Relaxed structures from a DFT study of one W atom on free-standing graphene with a divacancy whose 4 rim atoms are replaced by N and O in turn

They can include metastable forms and reference structures, such as a clean host or a free molecule. Learned potentials proposed many of the starting structures, and made any amorphous part.

A slab (C66N2O2W), relaxed in r2SCAN+rVV10:
71
Lattice="14.7285 0 0 -7.3642 12.7552 0 0 0 14" pbc="T T F"
O 7.378 10.839 5.993
C 6.55 10.189 6.835
C 6.702 8.823 7.263
C 5.388 10.92 7.264
N 5.501 12.282 7.365
C 5.503 8.122 7.525
C 7.962 8.196 7.48
C 11.729 0.282 7.621
C 7.984 6.766 7.607
C 4.265 8.815 7.634
C 4.234 10.219 7.619
W 7.62 11.937 7.614
C 11.762 1.727 7.704
C 10.503 2.46 7.749
C 6.778 4.615 7.745
C 9.231 4.617 7.736
C 6.766 6.032 7.655
C 9.214 6.046 7.699
C 5.526 6.718 7.676
C 9.166 8.971 7.692
C 3.109 12.382 7.746
C 9.247 0.35 7.825
O -0.556 1.807 7.764
C 9.26 1.767 7.79
C 0.655 2.494 7.833
C 8.021 2.483 7.812
C 12.945 2.491 7.752
C -1.812 3.893 7.802
C 5.551 3.908 7.822
C 8.01 3.905 7.757
C 10.469 3.889 7.755
C 4.316 4.601 7.841
C 11.678 4.612 7.781
C -3.069 6.044 7.806
C 4.303 6.013 7.794
C 3.068 6.714 7.834
C 10.429 6.775 7.75
C 3.054 8.124 7.8
C -4.326 8.212 7.788
C 3.054 10.96 7.777
N 1.878 0.349 7.904
C 6.783 0.363 7.94
C 1.85 1.755 7.876
C 4.325 1.795 7.937
C 6.79 1.78 7.883
C 3.083 2.481 7.903
C 5.552 2.492 7.887
C 0.637 3.897 7.862
C 3.084 3.894 7.88
C -0.591 4.616 7.853
C 1.86 4.602 7.883
C -0.609 6.024 7.89
C 1.843 6.017 7.888
C -1.843 6.746 7.878
C 0.617 6.73 7.913
C 0.608 8.146 7.935
C -1.853 8.163 7.931
C 1.834 8.846 7.887
C -3.085 8.889 7.916
C 1.832 10.264 7.886
C -5.575 10.404 7.866
C 0.619 10.985 7.941
C 0.647 12.405 7.91
C 4.322 0.377 8.001
C -0.618 8.864 7.964
C -3.071 10.307 7.988
C -0.61 10.282 7.981
C -4.299 11.026 7.992
C -1.833 11 8.006
C -4.257 12.445 8.007
C -1.813 12.413 8

A slab (C66N2O2W), relaxed in r2SCAN+rVV10:
71
Lattice="14.7285 0 0 -7.3642 12.7552 0 0 0 14" pbc="T T F"
O 8.388 10.841 6.098
C -5.458 10.266 6.948
W 7.418 12.091 7.233
C 9.198 8.881 7.284
C -4.286 11.013 7.256
N 1.825 0.351 7.406
C -4.304 8.163 7.429
C -3.076 8.868 7.443
C -3.073 10.291 7.426
C -4.308 12.43 7.355
C 4.281 0.365 7.459
O -0.564 1.776 7.47
C 1.831 1.755 7.478
C 4.296 1.785 7.515
C 0.644 2.494 7.507
C 3.063 2.479 7.516
C 12.92 2.472 7.541
C -1.822 3.872 7.527
C 0.622 3.893 7.54
C 10.448 3.88 7.548
C -0.603 4.606 7.531
C 9.211 4.608 7.534
C 11.667 4.589 7.535
C -3.07 6.017 7.52
C -0.617 6.013 7.548
C 9.201 6.031 7.498
C -1.848 6.73 7.527
C 10.43 6.739 7.495
C 7.972 6.76 7.509
C -1.853 8.148 7.515
C 7.961 8.192 7.455
C -1.852 10.993 7.518
C -1.851 12.406 7.51
C 6.744 0.36 7.568
C 9.203 0.353 7.645
C 11.724 1.728 7.614
C 6.758 1.777 7.569
C 9.224 1.767 7.607
C 5.524 2.488 7.556
C 7.99 2.482 7.581
C 10.471 2.458 7.589
C 3.068 3.895 7.561
C 5.528 3.907 7.578
C 7.985 3.903 7.561
C 1.845 4.602 7.568
C 4.3 4.608 7.586
C 6.757 4.617 7.576
C 1.832 6.017 7.6
C 4.294 6.026 7.621
C 6.752 6.038 7.58
C 0.607 6.725 7.587
C 3.058 6.72 7.638
C 5.521 6.744 7.628
C 0.597 8.141 7.612
C -0.627 8.857 7.572
C -0.631 10.275 7.584
C 0.588 10.983 7.634
C 0.606 12.403 7.619
C 11.676 0.296 7.724
C 3.045 8.13 7.685
C 5.518 8.162 7.7
C 1.819 8.846 7.668
C 4.265 8.833 7.737
C 6.742 8.907 7.677
C 1.802 10.264 7.683
C 3.018 10.966 7.732
C 3.061 12.388 7.706
C 4.21 10.237 7.778
C 6.671 10.322 7.87
C 5.406 10.94 7.902
N 5.456 12.319 7.89

A slab (C66N2O2W), relaxed in r2SCAN+rVV10:
71
Lattice="14.7285 0 0 -7.3642 12.7552 0 0 0 14" pbc="T T F"
C 3.084 3.914 6.53
C 5.54 3.884 6.53
C 1.862 4.632 6.544
C 4.317 4.6 6.483
C 1.84 6.038 6.498
C 4.3 6.006 6.458
C 3.067 6.724 6.459
C 5.527 6.692 6.507
C 3.051 8.13 6.492
C 1.827 8.846 6.539
C 4.283 8.815 6.547
C 6.772 1.755 6.625
C 3.096 2.516 6.642
C 5.54 2.469 6.591
C 8.01 2.455 6.646
C 8.003 3.866 6.628
C 6.77 4.578 6.56
C -0.617 6.036 6.648
C 6.757 5.987 6.564
C 0.61 6.743 6.558
C 5.505 8.098 6.561
C 0.597 8.152 6.562
C -0.636 8.863 6.63
C -0.643 10.275 6.65
C 1.827 10.261 6.602
C 0.595 10.974 6.632
C 6.75 0.344 6.651
C 9.224 0.329 6.692
C 4.28 0.363 6.731
C 9.247 1.743 6.707
C 4.312 1.782 6.653
C 0.642 3.95 6.688
C 10.466 3.858 6.732
C -0.599 4.637 6.728
C 9.229 4.57 6.674
C 11.674 4.594 6.738
C -3.064 6.014 6.704
C 9.218 5.986 6.681
C -1.851 6.744 6.677
C 7.984 6.694 6.657
C 10.431 6.715 6.707
C -4.307 8.135 6.745
C 7.966 8.092 6.743
C -1.862 8.16 6.675
C 6.724 8.78 6.708
C -3.099 8.872 6.736
C 4.271 10.213 6.66
C 3.055 10.947 6.667
C -1.88 10.987 6.707
C -1.857 12.401 6.688
C 0.617 12.386 6.654
C 3.087 12.366 6.74
C 1.881 1.829 6.821
C 10.491 2.436 6.77
C 0.693 2.579 6.83
C -1.815 3.901 6.803
C 9.182 8.829 6.815
C -3.125 10.294 6.772
C 5.486 10.9 6.84
C 11.692 0.272 6.892
C 11.748 1.709 6.883
C 12.914 2.514 6.923
C -5.547 10.216 6.934
C 6.674 10.15 6.851
C -4.381 11.021 6.886
C -4.326 12.458 6.885
N 1.89 0.463 7.064
O -0.528 1.923 7.149
N 5.477 12.267 7.074
O 7.896 10.806 7.167
W 7.367 12.745 7.542

A slab (C66N2O2W, net moment 2 μB), relaxed in r2SCAN+rVV10:
71
Lattice="14.7285 0 0 -7.3642 12.7552 0 0 0 14" pbc="T T F"
O 7.535 11.944 5.825
W 7.583 11.954 7.521
C -5.577 10.393 7.793
C 11.755 1.709 7.941
O -0.557 1.773 7.873
C 10.496 2.443 7.934
C 0.652 2.474 7.921
C 12.941 2.467 7.903
C -1.814 3.87 7.896
C 0.63 3.88 7.933
C 10.464 3.869 7.914
C -0.594 4.598 7.909
C 9.225 4.599 7.924
C 11.674 4.59 7.903
C -3.073 6.025 7.9
C -0.613 6.005 7.923
C 9.21 6.026 7.915
C -1.847 6.728 7.908
C 10.424 6.757 7.9
C -1.856 8.146 7.912
C -4.326 8.195 7.886
C -0.624 8.849 7.947
C -3.085 8.874 7.891
C 9.161 8.956 7.874
C -3.076 10.293 7.903
C -4.3 11.017 7.863
C -1.841 10.986 7.94
C -4.263 12.426 7.937
N 1.864 0.324 7.972
C 6.774 0.348 7.967
C 9.239 0.337 7.98
C 11.734 0.268 8.01
C 4.313 0.358 7.958
C 1.838 1.733 7.951
C 4.316 1.778 7.977
C 6.781 1.764 7.969
C 9.252 1.752 7.955
C 3.073 2.461 7.972
C 5.542 2.476 7.978
C 8.013 2.468 7.957
C 3.075 3.875 7.981
C 5.542 3.893 7.987
C 8.003 3.89 7.95
C 1.851 4.585 7.967
C 4.308 4.585 7.997
C 6.771 4.602 7.977
C 1.835 6 7.982
C 4.296 6 8.023
C 6.761 6.02 7.995
C 0.611 6.713 7.96
C 3.06 6.698 8.023
C 5.523 6.712 8.041
C 7.982 6.749 7.952
C 0.6 8.13 7.975
C 7.962 8.176 7.964
C 1.824 8.83 8.02
C 1.815 10.249 8.021
C -0.62 10.266 7.958
C 0.604 10.97 7.986
C -1.822 12.396 7.954
C 0.637 12.39 7.978
C 3.103 12.368 8.014
C 3.044 8.107 8.051
C 5.51 8.124 8.099
C 4.264 8.803 8.101
C 6.729 8.856 8.098
C 4.217 10.206 8.107
C 3.035 10.946 8.052
N 5.518 12.262 8.127
C 6.666 10.261 8.175
C 5.421 10.894 8.164

A slab (C66N2O2W, net moment 1 μB), relaxed in r2SCAN+rVV10:
71
Lattice="14.7285 0 0 -7.3642 12.7552 0 0 0 14" pbc="T T F"
W 7.363 12.744 6.447
O -0.53 1.929 6.815
O 7.892 10.81 6.845
N 1.888 0.467 6.914
N 5.475 12.269 6.928
C 11.691 0.275 7.104
C 11.747 1.712 7.103
C 12.912 2.518 7.055
C 0.692 2.583 7.14
C -5.549 10.219 7.07
C -4.384 11.025 7.108
C -4.328 12.462 7.098
C 1.879 1.834 7.152
C 10.49 2.439 7.218
C -1.817 3.905 7.178
C 11.672 4.598 7.249
C 9.18 8.833 7.193
C 6.672 10.155 7.167
C -3.127 10.298 7.222
C 5.484 10.904 7.174
C 6.747 0.347 7.336
C 9.222 0.333 7.3
C 4.278 0.367 7.251
C 9.245 1.746 7.282
C 4.31 1.786 7.328
C 3.094 2.52 7.338
C 8.008 2.458 7.344
C 10.464 3.862 7.258
C 0.641 3.954 7.291
C -0.601 4.641 7.254
C 9.227 4.573 7.323
C -3.066 6.018 7.29
C -0.619 6.04 7.343
C 9.216 5.99 7.322
C -1.853 6.747 7.317
C 10.429 6.719 7.293
C -4.31 8.139 7.257
C 7.964 8.096 7.273
C -1.864 8.164 7.323
C 6.723 8.784 7.314
C -3.101 8.876 7.262
C -0.645 10.279 7.347
C -1.882 10.991 7.284
C 3.053 10.951 7.341
C -1.859 12.404 7.298
C 0.615 12.39 7.338
C 3.085 12.37 7.258
C 6.77 1.759 7.362
C 5.538 2.473 7.396
C 8.001 3.87 7.369
C 1.86 4.635 7.446
C 6.768 4.581 7.442
C 6.755 5.99 7.448
C 0.608 6.746 7.441
C 7.982 6.698 7.354
C 0.595 8.155 7.442
C -0.638 8.867 7.37
C 4.269 10.217 7.356
C 1.825 10.265 7.405
C 0.593 10.978 7.366
C 3.082 3.918 7.459
C 5.538 3.887 7.466
C 4.314 4.603 7.517
C 1.838 6.041 7.502
C 5.525 6.695 7.511
C 3.048 8.134 7.524
C 5.503 8.102 7.462
C 1.825 8.85 7.472
C 4.281 8.82 7.474
C 4.298 6.009 7.553
C 3.065 6.728 7.553

A slab (C66N2O2W, net moment 1 μB), relaxed in r2SCAN+rVV10:
71
Lattice="14.7285 0 0 -7.3642 12.7552 0 0 0 14" pbc="T T F"
C 4.298 6.009 6.443
C 3.065 6.728 6.442
C 3.082 3.918 6.545
C 5.538 3.887 6.536
C 4.314 4.603 6.484
C 1.838 6.041 6.498
C 6.755 5.991 6.55
C 5.525 6.696 6.483
C 3.048 8.134 6.467
C 5.503 8.102 6.531
C 4.281 8.82 6.517
C 1.825 8.85 6.521
C 6.77 1.759 6.643
C 5.538 2.473 6.609
C 8.001 3.87 6.635
C 1.86 4.635 6.558
C 6.768 4.582 6.559
C 0.608 6.747 6.561
C 7.982 6.698 6.647
C 0.595 8.156 6.557
C -0.638 8.867 6.632
C 4.269 10.217 6.638
C 1.825 10.265 6.588
C 0.593 10.978 6.631
C 6.747 0.347 6.667
C 9.222 0.333 6.699
C 9.245 1.746 6.72
C 4.31 1.787 6.679
C 3.094 2.521 6.668
C 8.008 2.458 6.659
C 10.464 3.862 6.749
C 0.641 3.954 6.712
C 9.227 4.574 6.682
C -3.066 6.018 6.72
C -0.619 6.04 6.663
C 9.216 5.99 6.683
C -1.853 6.747 6.691
C 10.429 6.719 6.715
C 7.964 8.096 6.729
C -1.864 8.164 6.684
C 6.723 8.784 6.686
C -3.101 8.876 6.746
C -0.645 10.279 6.654
C -1.882 10.991 6.721
C 3.053 10.951 6.653
C -1.859 12.405 6.708
C 0.615 12.39 6.661
C 3.085 12.37 6.738
C 4.278 0.367 6.757
C 10.49 2.439 6.786
C -1.817 3.905 6.829
C -0.601 4.641 6.752
C 11.672 4.598 6.76
C -4.309 8.139 6.75
C 9.18 8.833 6.813
C 6.671 10.154 6.838
C -3.127 10.298 6.785
C 5.484 10.904 6.827
C 11.691 0.275 6.897
C 11.747 1.712 6.9
C 1.879 1.833 6.852
C 12.912 2.518 6.949
C 0.692 2.583 6.86
C -5.549 10.219 6.938
C -4.384 11.025 6.901
C -4.328 12.462 6.911
N 1.888 0.467 7.093
N 5.475 12.269 7.074
O -0.53 1.927 7.179
O 7.891 10.809 7.167
W 7.362 12.744 7.558

A slab (C66N2O2), relaxed in r2SCAN+rVV10:
70
Lattice="14.7285 0 0 -7.3642 12.7552 0 0 0 14" pbc="T T F"
C 9.227 0.336 7.01
C 11.738 0.267 7.007
N 1.842 0.403 6.984
C 4.277 0.374 6.994
C 6.746 0.352 7.005
C 11.756 1.728 6.994
O -0.574 1.839 6.977
C 1.844 1.75 6.979
C 4.295 1.785 6.988
C 6.764 1.768 6.998
C 9.248 1.758 7.001
C 10.496 2.446 6.994
C 0.618 2.505 6.975
C 3.064 2.494 6.981
C 5.535 2.482 6.992
C 8.009 2.468 6.999
C 12.947 2.484 6.982
C -1.817 3.898 6.979
C 0.628 3.9 6.976
C 3.074 3.905 6.983
C 5.534 3.897 6.994
C 7.998 3.885 6.997
C 10.462 3.87 6.99
C -0.605 4.62 6.977
C 1.853 4.613 6.982
C 4.306 4.606 6.992
C 6.763 4.598 6.999
C 9.226 4.585 6.995
C 11.674 4.597 6.984
C -3.065 6.019 6.988
C -0.616 6.029 6.985
C 1.84 6.027 6.993
C 4.299 6.019 7.003
C 6.754 6.01 7.007
C 9.216 6.009 6.999
C -1.85 6.739 6.99
C 0.611 6.739 6.995
C 3.067 6.729 7.005
C 5.525 6.722 7.012
C 7.982 6.719 7.008
C 10.431 6.729 6.996
C 0.602 8.15 7.007
C 3.059 8.142 7.017
C 5.512 8.136 7.021
C 7.97 8.128 7.014
C -4.309 8.151 7.002
C -1.861 8.163 6.999
C 4.291 8.843 7.023
C 6.738 8.848 7.021
C -3.097 8.878 7.002
C -0.633 8.864 7.007
C 1.831 8.851 7.017
C 9.182 8.85 7.01
C 6.748 10.243 7.02
C -5.582 10.264 7.009
C -3.131 10.302 7.004
C -0.644 10.281 7.012
C 1.83 10.266 7.021
C 4.301 10.254 7.025
O 7.939 10.909 7.015
C -4.39 11.021 7.002
C -1.882 10.99 7.007
C 0.601 10.98 7.017
C 3.07 10.964 7.022
C 5.521 10.998 7.021
N 5.523 12.346 7.012
C -1.861 12.412 7.003
C 0.619 12.397 7.012
C 3.089 12.374 7.015
C -4.373 12.481 6.993
